Relaxed structures: Fm-3m MnSe(100) on Fm-3m MgSe(100)

1 cell of MnSe(100) on 2 of MgSe(100), with [011] along [011]; the film is strained by +1.0% and +0.9% in the plane and −0.3% along its normal. The learned potential PET-MAD placed the film on the substrate, for up to three pairs of terminations. DFT then relaxed up to 6 Å on each side of the interface, with the rest of the substrate held and the rest of the film rigid, and the same atoms of each slab alone.

The interface (14 Mg, 18 Mn and 32 Se atoms), relaxed in r2SCAN+rVV10:
64
Lattice="3.8544 0 0 0 7.7089 0 0 0 56" pbc="T T F"
Se 1.933 1.92 7.567
Se 1.933 5.774 7.567
Mg 0.005 3.851 7.781
Mg 0.005 7.705 7.781
Mg 1.928 1.928 10.304
Mg 1.928 5.783 10.304
Se 3.853 3.852 10.411
Se 3.853 7.706 10.411
Mg 0 0 13.099
Se 1.927 1.927 13.099
Mg 0 3.854 13.099
Se 1.927 5.782 13.099
Se 0 0 15.824
Mg 1.927 1.927 15.824
Se 0 3.854 15.824
Mg 1.927 5.782 15.824
Mg 0 0 18.55
Se 1.927 1.927 18.55
Mg 0 3.854 18.55
Se 1.927 5.782 18.55
Se 3.851 0.003 21.273
Mg 1.924 1.931 21.27
Se 3.851 3.858 21.273
Mg 1.924 5.785 21.27
Mg 0.001 0.007 23.996
Se 1.928 1.934 24.002
Mg 0.002 3.862 23.995
Se 1.929 5.789 24.002
Se 0.004 0.004 26.718
Mn 1.932 1.927 26.713
Se 0.004 3.859 26.717
Mn 1.933 5.782 26.712
Mn 0.002 0.013 29.413
Se 1.929 1.94 29.413
Mn 0.002 3.867 29.413
Se 1.929 5.794 29.413
Se 0.003 0.016 32.105
Mn 1.93 1.943 32.105
Se 0.003 3.87 32.105
Mn 1.93 5.797 32.105
Mn 0.003 0.02 34.796
Se 1.93 1.948 34.796
Mn 0.003 3.875 34.796
Se 1.93 5.802 34.796
Se 0.003 0.025 37.487
Mn 1.93 1.952 37.487
Se 0.003 3.88 37.487
Mn 1.93 5.807 37.487
Mn 0.003 0.03 40.178
Se 1.93 1.957 40.178
Mn 0.003 3.884 40.178
Se 1.93 5.811 40.178
Se 0.003 0.034 42.869
Mn 1.93 1.962 42.869
Se 0.003 3.889 42.869
Mn 1.93 5.816 42.869
Se 1.93 1.956 45.555
Se 1.93 5.81 45.557
Mn 0.004 0.033 45.664
Mn 0.004 3.886 45.664
Mn 1.927 1.968 48.186
Mn 1.927 5.822 48.188
Se 3.853 0.036 48.4
Se 0 3.892 48.399

The strained slab of Fm-3m MnSe(100) alone (18 Mn and 18 Se atoms), relaxed in r2SCAN+rVV10:
36
Lattice="3.8544 0 0 0 7.7089 0 0 0 35.84" pbc="T T F"
Se 0.004 0.004 7.045
Se 0.004 3.859 7.045
Mn 1.931 1.903 7.288
Mn 1.931 5.758 7.288
Mn 0.005 0.045 9.744
Mn 0.005 3.899 9.744
Se 1.932 1.957 9.868
Se 1.932 5.812 9.868
Se 0.004 0.012 12.54
Mn 1.931 1.939 12.54
Se 0.004 3.866 12.54
Mn 1.931 5.793 12.54
Mn 0.004 0.017 15.23
Se 1.931 1.944 15.23
Mn 0.004 3.871 15.23
Se 1.931 5.798 15.23
Se 0.004 0.021 17.921
Mn 1.931 1.948 17.921
Se 0.004 3.876 17.921
Mn 1.931 5.803 17.921
Mn 0.004 0.026 20.612
Se 1.931 1.953 20.612
Mn 0.004 3.88 20.612
Se 1.931 5.807 20.612
Se 0.004 0.03 23.303
Mn 1.931 1.958 23.303
Se 0.004 3.885 23.303
Mn 1.931 5.812 23.303
Se 1.931 1.952 25.989
Se 1.931 5.806 25.991
Mn 0.004 0.03 26.099
Mn 0.005 3.883 26.099
Mn 1.928 1.964 28.62
Mn 1.928 5.818 28.623
Se 0 0.032 28.834
Se 0.001 3.888 28.834
